Relaxed crystal structures

HgTe (P3221), relaxed in r2SCAN+D4:
{"group": "P3_221", "cell": {"a": 4.597, "c": 10.319}, "sites": [["Hg", "3a", 0.3281, 0, "2/3"], ["Te", "3b", 0.4765, 0, "1/6"]]}

HgTe (Fm-3m), relaxed in r2SCAN+D4:
{"group": "Fm-3m", "cell": {"a": 6.06}, "sites": [["Hg", "4a", 0, 0, 0], ["Te", "4b", 0.5, 0.5, 0.5]]}

HgTe (Pm-3m), relaxed in r2SCAN+D4:
{"group": "Pm-3m", "cell": {"a": 3.767}, "sites": [["Hg", "1a", 0, 0, 0], ["Te", "1b", 0.5, 0.5, 0.5]]}

HgTe (P63/mmc), relaxed in r2SCAN+D4:
{"group": "P6_3/mmc", "cell": {"a": 4.214, "c": 7.355}, "sites": [["Hg", "2a", 0, 0, 0], ["Te", "2c", "1/3", "2/3", 0.25]]}

HgTe (P63/mmc), relaxed in r2SCAN+D4:
{"group": "P6_3/mmc", "cell": {"a": 4.278, "c": 14.202}, "sites": [["Hg", "4f", "1/3", "2/3", 0.1221], ["Te", "2a", 0, 0, 0], ["Te", "2d", "1/3", "2/3", 0.75]]}

HgTe (R-3m), relaxed in r2SCAN+D4:
{"group": "R-3m", "cell": {"a": 4.662, "c": 22.507}, "sites": [["Hg", "6c", 0, 0, 0.096], ["Te", "6c", 0, 0, 0.4014]]}

HgTe (Cmcm), relaxed in r2SCAN+D4:
{"group": "Cmcm", "cell": {"a": 4.081, "b": 7.679, "c": 7.357}, "sites": [["Hg", "4a", 0, 0, 0], ["Te", "4c", 0, 0.3515, 0.25]]}

HgTe (Fm-3m), relaxed in r2SCAN:
{"group": "Fm-3m", "cell": {"a": 6.091}, "sites": [["Hg", "4a", 0, 0, 0], ["Te", "4b", 0.5, 0.5, 0.5]]}

HgTe (I41/amd), relaxed in r2SCAN+D4:
{"group": "I4_1/amd", "origin": 2, "cell": {"a": 4.136, "c": 13.851}, "sites": [["Hg", "4a", 0, 0.75, 0.125], ["Te", "4b", 0, 0.25, 0.375]]}

CdTe (I41md), relaxed in r2SCAN+D4:
{"group": "I4_1md", "cell": {"a": 4.029, "c": 13.89}, "sites": [["Cd", "4a", 0, 0, 0], ["Te", "4a", 0, 0, 0.4149]]}
